Relaxed structures from a DFT study of interstitial H near the interface of amorphous HfO2 on amorphous In2O3

They can include metastable forms and reference structures, such as a clean host or a free molecule. Learned potentials proposed many of the starting structures, and made any amorphous part.

A periodic cell (HHf40In52O158, charge +1), relaxed in r2SCAN:
251
Lattice="11 0 0 0 11 0 0 0 26.2338" pbc="T T T"
O 10.87 9.475 0.024
Hf 7.706 8.141 0.236
Hf 5.546 5.509 0.349
O 9.507 7.123 0.251
O 5.833 9.474 0.257
O 10.99 4.553 0.405
O 3.845 6.466 0.534
In 9.833 0.234 0.635
O 1.055 0.815 0.589
O 7.741 0.854 0.736
In 1.767 5.704 0.667
O 2.722 3.662 0.973
O 2.789 9.678 1.136
In 5.757 0.333 1.414
In 0.763 2.893 1.416
In 4.317 8.297 1.454
O 3.799 1.258 1.632
O 6.461 7.202 1.653
O 8.662 9.319 1.69
O 9.9 1.98 1.899
In 10.709 8.345 1.941
In 7.939 2.886 2.055
O 5.564 4.612 2.111
O 1.502 7.287 2.114
In 2.126 0.146 2.485
O 6.116 2.023 2.637
In 4.197 3.063 2.733
O 1.033 4.775 2.876
O 8.272 4.772 2.954
O 0.195 10.196 3.094
O 5.631 10.157 3.233
O 1.377 1.961 3.289
O 4.241 7.504 3.422
In 7.491 9.171 3.37
In 6.515 5.925 3.463
In 10.156 5.33 3.622
In 2.354 6.455 3.823
O 10.025 7.451 3.763
In 10.282 1.423 3.925
O 8.246 2.027 4.105
O 3.502 4.505 4.19
O 7.162 7.56 4.523
O 2.68 10.559 4.517
In 6.347 0.952 4.585
O 4.362 1.989 4.662
O 10.438 3.422 4.743
In 1.577 3.607 4.668
In 4.232 9.043 4.882
O 7.91 10.451 4.94
In 0.794 9.598 5.073
O 2.236 8.052 5.316
O 6.429 4.984 5.417
In 8.309 3.561 5.57
O 1.269 5.586 5.567
O 10.705 0.47 5.705
O 9.233 5.472 5.677
In 8.966 7.502 5.678
In 4.803 3.704 5.836
In 3.206 0.863 6.153
O 6.693 2.365 6.25
O 5.098 10.67 6.174
O 1.832 2.546 6.442
O 10.363 8.889 6.487
O 4.619 7.897 6.658
In 8.986 10.541 6.683
In 10.764 4.938 7.031
In 2.632 6.727 7.017
O 4.185 5.185 7.245
In 6.027 6.322 7.155
O 7.584 7.878 7.2
O 9.633 3.096 7.421
In 0.33 1.574 7.541
O 4.21 2.322 7.479
O 1.879 10.877 7.608
In 5.998 1.346 7.903
In 5.721 9.31 7.901
O 1.578 5.019 8.136
O 7.399 10.743 8.092
O 10.088 6.468 8.301
O 10.12 0.097 8.408
In 2.965 3.596 8.553
O 7.288 5.124 8.591
O 1.701 7.692 8.597
In 0.369 9.261 8.592
O 4.7 10.929 9.025
In 8.271 7.151 9.098
O 5.945 7.614 9.122
In 8.694 3.473 9.342
O 1.506 2.148 9.364
In 2.656 0.324 9.61
O 6.626 2.36 9.626
In 0.707 6.057 9.719
O 9.559 8.847 9.7
O 10.456 4.344 9.953
In 8.618 10.79 10.004
O 4.045 4.17 10.19
In 6.036 4.468 10.18
O 1.336 9.972 10.453
O 9.33 1.791 10.634
In 5.573 0.793 10.888
O 6.673 9.985 10.857
In 0.352 2.873 11.085
O 7.921 7.288 11.193
In 5.679 7.981 11.175
O 3.594 1.106 11.349
O 7.84 4.252 11.296
O 3.57 7.416 11.257
O 1.664 4.721 11.527
O 0.459 7.142 11.455
O 5.735 5.875 11.741
In 9.688 8.258 11.817
In 1.997 8.589 11.865
In 3.652 5.403 11.957
O 9.035 10.277 12.066
In 8.278 2.575 12.424
O 6.728 1.18 12.521
O 0.961 1.589 12.741
In 7.673 5.844 12.748
O 10.229 3.673 12.866
In 0.224 5.501 12.947
In 3.04 2.227 13.037
O 4.449 3.692 13.119
O 5.835 8.656 13.198
In 7.197 10.239 13.22
O 0.207 9.044 13.295
In 10.5 10.996 13.313
O 9.502 6.782 13.414
O 3.124 9.07 13.554
O 9.27 1.565 14.015
O 7.209 3.506 14.163
O 1.596 3.94 14.226
O 3.977 6.081 14.159
O 3.652 1.013 14.607
Hf 0.123 2.659 14.6
O 6.709 6.034 14.581
O 0.783 6.442 14.742
Hf 4.528 8.09 14.712
O 8.737 9.284 14.683
Hf 5.398 4.327 14.796
In 2.245 10.433 14.819
O 6.893 0.354 15.149
O 0.502 0.551 15.136
Hf 10.442 8.03 15.122
Hf 2.432 5.514 15.512
Hf 7.936 2.215 15.602
O 9.686 3.648 15.645
O 1.2 8.836 15.718
O 3.59 3.859 15.931
O 6.166 8.433 15.857
O 3.858 9.757 16.087
Hf 4.938 0.619 16.181
O 5.898 2.61 16.248
O 9.23 6.544 16.273
O 3.348 7.183 16.333
Hf 7.145 6.843 16.443
Hf 8.086 10.08 16.476
O 9.134 0.844 16.588
O 0.894 2.45 16.607
O 5.695 5.362 16.706
O 10.059 9.403 16.906
Hf 9.392 4.746 17.279
Hf 0.084 0.758 17.382
O 1.747 5.069 17.37
Hf 2.285 8.534 17.369
O 8.035 3.24 17.462
O 6.254 10.722 17.486
O 3.677 1.167 17.63
Hf 2.572 3.133 17.63
O 7.846 8.381 17.759
O 1.531 10.427 17.862
Hf 6.237 3.989 17.992
O 0.665 7.496 18.117
O 7.639 5.618 18.25
O 4.398 3.438 18.553
O 10.617 4.439 18.77
Hf 9.928 8.629 18.804
O 8.495 10.385 18.823
O 10.093 1.566 19.035
O 1.51 1.671 18.966
Hf 6.591 9.661 19.11
O 3.157 9.042 19.207
Hf 2.943 0.155 19.329
Hf 1.208 5.84 19.335
O 5.827 7.83 19.368
O 2.132 3.9 19.632
O 3.14 6.278 19.606
O 9.038 7.201 19.886
O 4.971 10.684 19.916
Hf 0.253 2.934 20.113
O 6.124 4.456 20.094
Hf 7.123 6.395 20.201
O 10.507 9.903 20.257
Hf 8.965 0.598 20.42
Hf 4.086 3.64 20.515
Hf 4.027 7.686 20.524
O 7.224 1.792 20.588
O 0.482 7.43 20.629
O 3.68 1.679 20.777
O 0.261 4.946 21.141
O 7.202 10.236 21.058
O 1.924 10.718 21.211
O 9.61 2.503 21.339
O 8.422 5.144 21.283
Hf 5.656 0.738 21.519
O 5.486 6.664 21.539
Hf 0.835 9.063 21.735
Hf 7.462 3.483 21.817
Hf 9.852 6.573 21.809
O 1.141 2.506 22.035
O 3.187 4.672 21.984
O 7.817 7.624 21.975
O 2.777 8.045 22.072
O 5.41 2.817 22.162
O 9.335 0.152 22.382
O 10.01 8.555 22.652
O 4.268 10.949 22.749
Hf 2.405 0.959 22.756
Hf 1.244 4.558 22.946
Hf 8.057 9.599 22.894
O 6.478 4.82 23.18
O 0.608 6.507 23.189
Hf 10.227 1.83 23.294
H 4.269 2.31 23.358
Hf 6.57 6.836 23.394
O 6.797 0.323 23.523
O 8.213 2.775 23.504
Hf 4.477 4.56 23.595
O 6.165 8.849 23.631
O 3.408 2.637 23.73
O 0.797 0.617 23.836
O 1.168 9.043 23.849
O 9.154 6.309 23.878
O 10.747 3.716 23.982
O 4.598 6.522 24.011
Hf 2.63 7.331 24.049
O 2.518 5.173 24.418
Hf 5.038 10.299 24.554
Hf 10.461 7.885 24.696
O 8.568 9.013 24.813
O 3.124 0.438 24.896
O 3.526 8.925 24.938
O 9.382 1.146 25.031
Hf 7.456 1.784 25.116
In 9.389 4.807 25.36
O 6.893 6.552 25.441
O 4.973 3.933 25.478
O 5.504 1.136 25.592
O 1.258 7.303 25.604
Hf 1.788 10.103 25.601
In 3.626 2.224 25.939
O 7.851 3.592 26.183

A periodic cell (HHf40In52O158, charge -1), relaxed in r2SCAN:
251
Lattice="11 0 0 0 11 0 0 0 26.2338" pbc="T T T"
O 10.858 9.524 0.005
Hf 7.713 8.153 0.221
O 9.524 7.213 0.304
O 5.827 9.448 0.27
O 10.904 4.581 0.443
Hf 5.526 5.545 0.352
In 9.773 0.257 0.587
O 1.053 0.85 0.564
In 1.763 5.681 0.554
O 3.839 6.51 0.572
O 7.673 0.925 0.72
O 2.652 3.659 1.037
O 2.756 9.677 1.126
In 5.715 0.345 1.412
In 0.708 2.908 1.419
In 4.305 8.331 1.439
O 3.752 1.269 1.635
O 6.519 7.221 1.684
O 8.636 9.405 1.668
O 9.865 1.975 1.891
In 10.691 8.351 1.893
In 7.887 2.856 2.007
O 5.525 4.655 2.135
O 1.446 7.228 2.088
In 2.084 0.16 2.451
O 6.061 2.042 2.66
In 4.155 3.091 2.696
O 0.964 4.75 2.916
O 8.19 4.668 3.131
O 0.181 10.179 3.089
O 5.603 10.161 3.236
O 1.317 1.946 3.31
In 7.47 9.158 3.331
O 4.232 7.503 3.409
In 6.44 5.959 3.477
In 10.108 5.354 3.597
O 9.928 7.469 3.717
In 2.331 6.437 3.778
In 10.251 1.414 3.916
O 8.217 1.95 4.077
O 3.457 4.516 4.19
O 7.093 7.59 4.541
O 2.662 10.559 4.511
In 6.312 0.941 4.571
O 4.313 2.002 4.66
In 1.528 3.604 4.665
O 10.379 3.418 4.777
In 4.216 9.044 4.863
O 7.864 10.401 4.956
In 0.778 9.594 5.05
O 2.214 8.041 5.282
In 8.237 3.609 5.415
O 6.364 5.022 5.436
O 1.234 5.594 5.568
O 10.694 0.47 5.705
O 9.192 5.505 5.669
In 8.916 7.533 5.654
In 4.758 3.714 5.822
In 3.178 0.873 6.138
O 6.669 2.397 6.211
O 5.078 10.69 6.175
O 1.813 2.559 6.446
O 10.347 8.888 6.475
O 4.588 7.915 6.656
In 8.974 10.553 6.667
In 10.719 4.93 6.995
In 2.585 6.722 6.986
O 4.141 5.195 7.248
In 5.988 6.338 7.166
O 7.558 7.897 7.206
In 0.302 1.598 7.539
O 4.191 2.334 7.481
O 9.635 3.098 7.452
O 1.865 10.895 7.616
In 5.992 1.373 7.876
In 5.71 9.331 7.883
O 1.53 5.01 8.133
O 7.389 10.769 8.084
O 10.052 6.446 8.299
O 10.107 0.102 8.403
In 2.946 3.617 8.547
O 7.262 5.147 8.603
O 1.671 7.695 8.572
In 0.368 9.286 8.579
O 4.695 10.95 9.022
In 8.254 7.165 9.091
O 5.918 7.641 9.119
In 8.693 3.498 9.342
O 1.489 2.165 9.369
In 2.653 0.351 9.608
O 6.615 2.374 9.612
In 0.673 6.07 9.7
O 9.559 8.854 9.693
O 10.425 4.381 10.031
In 8.613 10.803 9.998
O 4.029 4.189 10.186
In 6.022 4.469 10.184
O 1.345 9.981 10.442
O 9.323 1.806 10.633
O 6.673 10 10.846
In 5.572 0.809 10.875
In 0.348 2.881 11.097
O 7.916 7.305 11.186
In 5.671 8.001 11.172
O 3.593 1.135 11.348
O 7.821 4.255 11.302
O 3.563 7.431 11.254
O 0.462 7.151 11.443
O 1.672 4.721 11.543
O 5.73 5.895 11.731
In 9.69 8.269 11.809
In 1.993 8.604 11.867
In 3.651 5.42 11.965
O 9.039 10.29 12.058
In 8.284 2.585 12.433
O 6.731 1.19 12.507
O 0.96 1.592 12.743
In 7.671 5.858 12.738
O 10.23 3.682 12.884
In 0.225 5.511 12.941
In 3.037 2.257 13.046
O 4.468 3.707 13.114
O 5.838 8.673 13.19
In 7.2 10.256 13.223
O 0.215 9.048 13.281
In 10.49 10.991 13.34
O 9.504 6.792 13.399
O 3.133 9.092 13.545
O 9.277 1.572 14.019
O 7.221 3.503 14.167
O 1.614 3.933 14.225
O 3.982 6.098 14.158
O 3.669 1.03 14.6
Hf 0.131 2.665 14.611
O 6.724 6.033 14.573
O 0.794 6.443 14.735
Hf 4.531 8.106 14.719
O 8.763 9.311 14.665
Hf 5.411 4.332 14.804
In 2.263 10.453 14.822
O 6.914 0.365 15.142
O 0.515 0.559 15.137
Hf 10.454 8.039 15.128
Hf 2.443 5.518 15.523
Hf 7.95 2.226 15.618
O 9.695 3.652 15.655
O 1.217 8.846 15.704
O 6.182 8.439 15.835
O 3.61 3.872 15.923
O 3.877 9.769 16.075
Hf 4.948 0.639 16.194
O 5.915 2.62 16.245
O 9.252 6.55 16.254
O 3.354 7.197 16.332
Hf 7.169 6.854 16.443
Hf 8.105 10.088 16.48
O 9.157 0.849 16.589
O 0.913 2.466 16.602
O 5.712 5.384 16.701
O 10.065 9.371 16.888
Hf 9.409 4.762 17.296
Hf 0.109 0.786 17.404
O 1.766 5.072 17.373
Hf 2.283 8.544 17.376
O 8.051 3.251 17.474
O 6.276 10.737 17.474
O 3.679 1.182 17.62
Hf 2.596 3.135 17.653
O 7.849 8.387 17.74
O 1.534 10.432 17.867
Hf 6.261 4.026 18.005
O 0.687 7.493 18.121
O 7.682 5.647 18.233
O 4.425 3.457 18.545
O 10.627 4.467 18.79
Hf 9.947 8.625 18.815
O 8.516 10.376 18.808
O 1.519 1.683 18.946
O 10.106 1.564 19.04
Hf 6.599 9.67 19.112
O 3.185 9.048 19.185
Hf 2.943 0.167 19.378
Hf 1.231 5.827 19.371
O 5.856 7.839 19.361
O 2.144 3.898 19.636
O 3.177 6.242 19.618
O 9.052 7.239 19.917
O 4.986 10.724 19.891
O 6.149 4.535 20.046
Hf 0.271 2.931 20.146
O 10.537 9.895 20.248
Hf 7.155 6.416 20.253
Hf 8.984 0.573 20.428
Hf 4.117 3.714 20.525
Hf 4.035 7.69 20.512
O 7.268 1.764 20.575
O 0.518 7.408 20.632
O 3.667 1.704 20.771
O 7.206 10.206 21.046
O 0.332 4.897 21.19
O 8.509 5.099 21.214
O 1.956 10.718 21.205
O 9.623 2.462 21.346
Hf 5.637 0.79 21.505
O 5.473 6.704 21.521
Hf 0.877 9.067 21.745
Hf 7.541 3.469 21.81
Hf 9.936 6.503 21.844
O 5.436 2.878 21.943
O 1.141 2.449 21.982
O 7.818 7.523 22.041
O 3.294 4.685 22.072
O 2.813 8.05 22.061
O 9.337 0.094 22.378
O 10.024 8.497 22.634
O 4.288 10.937 22.722
Hf 2.486 1.035 22.812
Hf 8.053 9.535 22.878
Hf 1.404 4.428 23.042
O 6.555 4.813 23.1
O 0.725 6.46 23.169
Hf 10.253 1.76 23.299
Hf 6.422 6.808 23.41
O 6.801 0.317 23.508
O 8.323 2.852 23.519
O 6.152 8.838 23.619
Hf 4.64 4.183 23.664
O 0.825 0.56 23.814
O 3.06 2.764 23.823
O 1.164 9.013 23.819
O 9.312 6.229 23.919
O 10.858 3.6 24.026
O 4.569 6.304 24.036
Hf 2.638 7.245 24.032
H 5.889 2.733 24.119
Hf 5.011 10.291 24.543
O 2.408 5.204 24.614
Hf 10.473 7.854 24.695
O 8.581 8.999 24.79
O 3.124 0.39 24.859
O 3.535 8.879 24.914
O 9.335 1.152 25.002
Hf 7.329 1.798 25.035
In 9.392 4.611 25.251
O 6.893 6.574 25.431
O 5.426 1.048 25.649
O 1.274 7.399 25.623
Hf 1.77 10.058 25.554
O 4.806 3.971 25.689
In 3.502 2.206 25.911
O 7.782 3.619 26.185

A periodic cell (HHf40In52O158, charge -1), relaxed in r2SCAN:
251
Lattice="11 0 0 0 11 0 0 0 26.2338" pbc="T T T"
O 7.668 3.826 0.124
Hf 5.818 5.312 0.34
O 9.579 7.16 0.328
Hf 7.751 8.088 0.254
O 5.806 9.402 0.325
O 10.945 4.58 0.442
In 1.883 5.62 0.503
O 4.041 6.298 0.493
O 1.057 0.835 0.566
In 9.81 0.208 0.688
O 7.701 0.961 0.768
O 2.697 3.626 0.994
O 2.745 9.681 1.091
In 4.161 8.187 1.268
In 5.719 0.308 1.404
In 0.731 2.893 1.393
O 3.775 1.245 1.602
O 6.718 6.998 1.641
O 8.663 9.417 1.646
In 10.819 8.276 1.839
O 9.887 1.979 1.927
O 1.657 7.217 2.015
In 7.881 2.85 2.069
O 5.588 4.536 2.17
In 2.115 0.148 2.442
O 6.078 1.961 2.694
In 4.181 3.03 2.708
O 1.005 4.748 2.908
O 0.234 10.122 3.029
O 8.203 4.636 3.228
O 1.353 1.943 3.293
O 4.343 7.451 3.325
In 7.526 9.188 3.326
O 5.651 10.166 3.287
In 6.391 5.972 3.48
In 10.139 5.333 3.591
O 10.075 7.453 3.703
In 2.404 6.39 3.751
In 10.286 1.447 3.949
O 8.246 1.936 4.114
O 3.499 4.497 4.178
O 7.176 7.59 4.494
O 2.698 10.53 4.493
In 6.336 0.916 4.596
O 4.314 1.988 4.671
In 1.574 3.591 4.657
O 10.427 3.429 4.811
In 4.28 9.023 4.786
In 0.808 9.535 4.992
O 7.916 10.39 4.969
O 2.283 8.006 5.213
In 8.221 3.644 5.383
O 6.358 5.041 5.434
O 1.28 5.578 5.557
In 8.96 7.527 5.632
O 10.748 0.43 5.682
O 9.22 5.506 5.67
In 4.778 3.696 5.832
In 3.199 0.838 6.134
O 6.673 2.417 6.212
O 5.117 10.695 6.182
O 1.838 2.531 6.433
O 10.399 8.861 6.457
O 4.63 7.913 6.604
In 9.022 10.529 6.669
In 2.613 6.704 6.95
In 10.748 4.887 6.96
O 4.156 5.185 7.245
In 6.003 6.333 7.162
O 7.589 7.887 7.188
In 0.331 1.571 7.527
O 4.205 2.31 7.487
O 9.669 3.064 7.456
O 1.895 10.867 7.616
In 6.012 1.351 7.866
In 5.739 9.316 7.862
O 1.543 4.972 8.113
O 7.42 10.755 8.078
O 10.07 6.404 8.28
O 10.14 0.074 8.399
In 2.958 3.589 8.543
O 1.698 7.665 8.538
O 7.282 5.127 8.579
In 0.409 9.268 8.558
O 4.716 10.925 9.017
In 8.276 7.134 9.063
O 5.931 7.623 9.103
In 8.72 3.475 9.323
O 1.505 2.132 9.36
In 2.677 0.324 9.604
O 6.633 2.348 9.605
In 0.685 6.04 9.66
O 9.581 8.834 9.67
O 10.443 4.356 10.05
In 8.619 10.771 9.994
O 4.054 4.181 10.162
In 6.044 4.448 10.155
O 1.369 9.945 10.429
O 9.335 1.76 10.62
O 6.683 9.975 10.837
In 5.58 0.785 10.867
In 0.356 2.821 11.079
O 7.935 7.266 11.163
In 5.703 7.979 11.169
O 3.602 1.122 11.342
O 7.842 4.224 11.263
O 3.592 7.417 11.267
O 0.491 7.107 11.408
O 1.711 4.649 11.521
O 5.751 5.865 11.723
In 9.712 8.235 11.756
In 3.668 5.396 11.935
In 2.006 8.577 11.865
O 9.016 10.238 12.086
In 8.289 2.554 12.402
O 6.728 1.173 12.504
O 0.951 1.548 12.736
In 7.696 5.801 12.715
O 10.224 3.634 12.857
In 0.247 5.436 12.867
In 3.017 2.236 13.044
O 4.443 3.693 13.101
O 5.826 8.677 13.197
O 0.209 9.015 13.229
In 7.19 10.25 13.252
In 10.485 10.963 13.336
O 9.535 6.755 13.354
O 3.091 9.068 13.579
O 9.251 1.544 14.01
O 7.21 3.545 14.098
O 1.592 3.889 14.225
O 4.013 6.084 14.164
O 6.779 6.063 14.549
O 3.646 0.998 14.589
Hf 0.103 2.629 14.623
O 0.853 6.433 14.602
Hf 4.513 8.1 14.73
Hf 5.398 4.365 14.759
O 8.806 9.264 14.794
In 2.218 10.434 14.857
Hf 10.464 7.929 15.007
O 6.909 0.351 15.145
O 0.478 0.533 15.137
Hf 2.436 5.505 15.507
Hf 7.911 2.256 15.572
O 9.667 3.676 15.603
O 1.104 8.822 15.737
O 3.583 3.876 15.911
O 6.133 8.439 15.874
O 3.84 9.764 16.091
Hf 4.917 0.642 16.188
O 5.874 2.632 16.168
O 9.317 6.571 16.218
O 3.297 7.207 16.313
Hf 7.205 6.898 16.396
O 9.093 0.957 16.624
O 0.833 2.438 16.615
O 5.691 5.446 16.636
Hf 8.127 10.15 16.55
O 10.128 9.739 17.15
Hf 9.398 4.766 17.259
O 1.688 5.09 17.335
O 7.996 3.303 17.409
Hf 2.26 8.562 17.386
Hf 0.02 0.73 17.478
O 6.265 10.755 17.483
O 3.63 1.216 17.578
Hf 2.519 3.116 17.622
O 7.933 8.425 17.736
O 1.606 10.463 17.84
Hf 6.192 4.063 17.924
O 7.688 5.69 18.152
O 0.658 7.531 18.161
O 4.351 3.464 18.488
O 10.562 4.481 18.8
Hf 9.935 8.678 18.874
O 1.442 1.667 18.974
O 8.42 10.419 18.982
O 10.023 1.574 19.124
O 3.193 9.011 19.209
Hf 6.523 9.795 19.205
Hf 2.897 0.196 19.366
Hf 1.151 5.836 19.361
O 5.866 7.943 19.457
O 2.03 3.914 19.588
O 3.186 6.143 19.638
O 6.002 4.72 19.833
O 4.926 10.901 19.813
O 9.11 7.153 19.903
Hf 0.192 2.936 20.172
Hf 7.164 6.418 20.164
O 10.573 9.916 20.287
Hf 4.021 4.032 20.403
Hf 8.82 0.705 20.541
O 7.197 2.015 20.518
Hf 4.034 7.637 20.529
O 0.553 7.396 20.677
O 3.589 1.861 20.752
O 0.218 4.899 21.203
O 7.077 10.453 21.179
O 2.038 10.724 21.24
Hf 5.484 1.154 21.346
O 8.329 5.123 21.323
O 9.552 2.518 21.478
O 5.474 6.556 21.482
Hf 0.875 9.085 21.741
Hf 9.876 6.522 21.848
O 5.27 3.252 21.879
O 1.082 2.449 21.995
O 3.084 4.826 22.008
O 7.795 7.593 21.975
O 2.824 8.087 22.046
Hf 7.469 3.48 22.083
O 9.285 0.147 22.449
O 10.031 8.5 22.63
O 4.504 0.194 22.778
Hf 2.535 1.091 22.792
Hf 8.041 9.542 22.934
H 6.611 1.797 22.996
Hf 1.316 4.461 23.029
O 0.672 6.461 23.213
Hf 10.316 1.768 23.367
O 6.481 4.764 23.378
Hf 6.46 6.819 23.355
O 6.05 8.812 23.489
Hf 4.419 4.43 23.591
O 0.876 0.549 23.809
O 3.029 2.829 23.782
O 8.434 3.025 23.798
O 1.168 9.002 23.826
O 9.274 6.179 23.897
O 4.522 6.459 23.866
Hf 2.632 7.303 24.007
O 10.937 3.562 24.137
O 7.116 10.899 24.208
O 2.496 5.22 24.544
Hf 5.083 10.278 24.563
Hf 10.492 7.79 24.688
O 3.167 0.403 24.825
O 8.598 8.792 24.755
O 3.539 8.887 24.952
O 9.447 1.183 25.117
Hf 7.436 1.681 25.065
In 9.377 4.582 25.285
O 6.847 6.627 25.375
O 4.945 3.871 25.481
Hf 1.767 10.111 25.521
O 5.457 1.148 25.615
O 1.305 7.34 25.63
In 3.564 2.225 25.859
O 10.875 9.492 26.219

A periodic cell (HHf40In52O158, charge +1), relaxed in r2SCAN:
251
Lattice="11 0 0 0 11 0 0 0 26.2338" pbc="T T T"
O 10.889 9.529 0.008
O 7.873 3.874 0.083
O 9.554 7.146 0.205
Hf 7.721 8.211 0.16
O 5.907 9.515 0.221
Hf 5.66 5.477 0.346
O 0.135 4.611 0.371
In 1.905 5.764 0.546
O 3.98 6.473 0.547
In 9.903 0.323 0.636
O 1.112 0.832 0.615
O 7.759 1.026 0.862
O 2.799 3.702 1.021
O 2.873 9.651 1.149
In 5.772 0.362 1.403
In 0.828 2.976 1.478
In 4.441 8.302 1.491
O 3.838 1.273 1.583
O 6.544 7.23 1.642
O 8.689 9.362 1.63
O 9.956 2.064 1.933
In 10.738 8.343 1.908
O 5.631 4.61 2.13
O 1.519 7.244 2.087
In 7.964 2.909 2.226
In 2.168 0.151 2.473
O 6.113 2.022 2.712
In 4.207 3.078 2.729
O 1.026 4.749 2.932
O 8.281 4.782 3.096
O 0.231 10.189 3.065
O 5.634 10.098 3.156
O 1.434 1.963 3.32
In 7.532 9.163 3.32
O 4.309 7.444 3.44
In 6.478 5.964 3.497
In 10.191 5.364 3.7
In 2.379 6.428 3.797
O 10.026 7.49 3.754
In 10.34 1.449 3.945
O 8.286 1.991 4.169
O 3.521 4.515 4.2
O 7.166 7.596 4.526
O 2.7 10.54 4.506
In 6.338 0.928 4.614
O 4.342 1.99 4.672
In 1.598 3.613 4.711
O 10.453 3.427 4.802
In 4.249 9.019 4.878
O 7.896 10.424 4.93
In 0.802 9.572 5.043
O 2.254 8.032 5.278
O 6.428 5.003 5.446
In 8.313 3.584 5.588
O 1.26 5.597 5.579
O 10.733 0.455 5.701
O 9.245 5.5 5.721
In 8.95 7.526 5.685
In 4.814 3.699 5.845
O 5.111 10.662 6.148
In 3.206 0.851 6.151
O 6.688 2.376 6.249
O 1.841 2.546 6.474
O 10.369 8.891 6.477
O 4.616 7.897 6.669
In 8.995 10.554 6.662
In 2.628 6.723 7.009
In 10.764 4.939 7.07
In 6.014 6.319 7.186
O 7.575 7.884 7.217
O 4.177 5.177 7.252
O 9.623 3.093 7.435
O 4.215 2.312 7.485
In 0.333 1.571 7.551
O 1.887 10.873 7.607
In 6.006 1.353 7.91
In 5.737 9.307 7.901
O 1.585 5.021 8.148
O 7.407 10.753 8.078
O 10.1 6.486 8.33
O 10.12 0.092 8.4
In 2.966 3.588 8.555
O 7.287 5.125 8.604
O 1.709 7.694 8.59
In 0.364 9.25 8.589
O 4.707 10.923 9.013
In 8.273 7.151 9.11
O 5.936 7.61 9.131
O 1.507 2.141 9.373
In 8.691 3.475 9.351
In 2.659 0.314 9.604
O 6.625 2.361 9.635
In 0.725 6.061 9.736
O 9.555 8.855 9.704
O 10.463 4.342 9.937
In 8.621 10.795 10.001
O 4.04 4.167 10.197
In 6.03 4.467 10.19
O 1.334 9.968 10.448
O 9.328 1.793 10.635
O 6.675 9.982 10.848
In 5.574 0.784 10.883
In 0.349 2.878 11.085
O 7.916 7.294 11.2
In 5.673 7.982 11.183
O 3.595 1.092 11.344
O 7.839 4.256 11.298
O 3.562 7.421 11.268
O 1.658 4.734 11.525
O 0.456 7.152 11.464
O 5.729 5.876 11.749
In 9.683 8.269 11.82
In 1.992 8.6 11.876
In 3.645 5.408 11.963
O 9.032 10.29 12.065
In 8.271 2.576 12.424
O 6.721 1.182 12.516
O 0.963 1.6 12.743
In 7.673 5.844 12.75
O 10.223 3.681 12.859
In 3.043 2.218 13.025
In 0.224 5.508 12.957
O 4.432 3.698 13.121
O 5.821 8.669 13.202
In 7.192 10.246 13.222
In 10.493 0.006 13.322
O 0.2 9.056 13.294
O 9.498 6.789 13.415
O 3.116 9.084 13.566
O 9.265 1.577 14.014
O 7.193 3.513 14.159
O 1.579 3.965 14.23
O 3.972 6.09 14.174
O 3.651 1.021 14.606
Hf 0.116 2.675 14.599
O 6.705 6.042 14.577
Hf 4.518 8.103 14.723
O 8.72 9.296 14.666
Hf 5.382 4.339 14.797
O 0.778 6.455 14.75
In 2.237 10.448 14.832
O 6.888 0.373 15.145
O 0.499 0.57 15.141
Hf 10.431 8.038 15.116
Hf 2.422 5.522 15.529
Hf 7.929 2.231 15.6
O 9.676 3.666 15.638
O 1.189 8.845 15.713
O 3.576 3.866 15.933
O 6.16 8.442 15.864
O 3.849 9.772 16.103
Hf 4.92 0.64 16.195
O 5.891 2.625 16.255
O 9.228 6.549 16.271
O 3.337 7.196 16.347
Hf 7.144 6.846 16.433
Hf 8.081 10.096 16.465
O 9.133 0.855 16.58
O 0.869 2.48 16.611
O 5.692 5.375 16.702
O 10.039 9.375 16.873
Hf 9.403 4.755 17.285
Hf 0.068 0.797 17.399
O 1.734 5.078 17.386
Hf 2.256 8.543 17.368
O 8.04 3.25 17.461
O 6.257 10.75 17.475
O 3.647 1.196 17.631
Hf 2.558 3.136 17.646
O 7.837 8.38 17.765
O 1.504 10.442 17.853
Hf 6.233 3.997 17.983
O 0.657 7.496 18.137
O 7.649 5.625 18.233
O 4.381 3.501 18.547
O 10.597 4.471 18.817
Hf 9.906 8.629 18.777
O 8.5 10.396 18.782
O 1.458 1.681 18.959
O 10.051 1.585 19.058
Hf 6.585 9.651 19.078
O 3.081 9.012 19.236
Hf 2.877 0.159 19.344
O 5.829 7.815 19.35
Hf 1.212 5.831 19.369
O 3.185 6.185 19.634
O 2.096 3.885 19.652
O 9.096 7.17 19.887
O 4.915 10.66 19.855
O 6.162 4.455 20.079
Hf 0.212 2.942 20.157
Hf 7.168 6.393 20.182
O 10.505 9.89 20.233
Hf 8.924 0.589 20.417
Hf 4.055 3.738 20.51
Hf 4.042 7.654 20.491
O 7.166 1.77 20.575
O 3.674 1.727 20.695
O 0.556 7.39 20.671
O 7.206 10.193 20.978
O 0.284 4.912 21.223
O 1.919 10.794 21.229
O 8.425 5.131 21.306
Hf 5.511 0.793 21.399
O 9.527 2.51 21.373
O 5.503 6.622 21.504
Hf 0.885 9.098 21.691
Hf 7.411 3.483 21.781
Hf 9.923 6.517 21.827
O 1.063 2.485 22.04
O 3.159 4.717 22.034
O 7.813 7.582 21.951
O 2.83 8.066 22.044
O 5.317 2.894 22.105
O 9.303 0.128 22.39
O 10.051 8.533 22.598
O 4.251 10.978 22.733
Hf 8.078 9.486 22.793
Hf 2.414 1.06 22.875
Hf 1.289 4.45 23.071
O 6.501 4.746 23.235
O 6.763 0.236 23.276
H 7.333 1.046 23.27
Hf 10.174 1.81 23.328
O 0.663 6.475 23.262
Hf 6.521 6.77 23.359
O 7.96 2.499 23.462
Hf 4.453 4.375 23.62
O 6.206 8.827 23.633
O 1.202 9.096 23.783
O 0.758 0.661 23.89
O 2.994 2.814 23.866
O 9.2 6.365 23.866
O 10.606 3.736 23.968
O 4.595 6.411 23.96
Hf 2.672 7.315 23.983
Hf 5.044 10.295 24.515
O 2.514 5.239 24.552
Hf 10.517 7.953 24.641
O 8.631 9.072 24.759
O 3.153 0.404 24.905
O 3.594 8.909 24.889
O 9.319 1.353 25.142
Hf 7.428 2.141 25.393
In 9.499 5.003 25.447
O 6.918 6.595 25.413
O 5.596 1.139 25.517
O 5.104 3.836 25.512
O 1.36 7.499 25.608
Hf 1.841 10.021 25.625
In 3.571 2.234 25.895
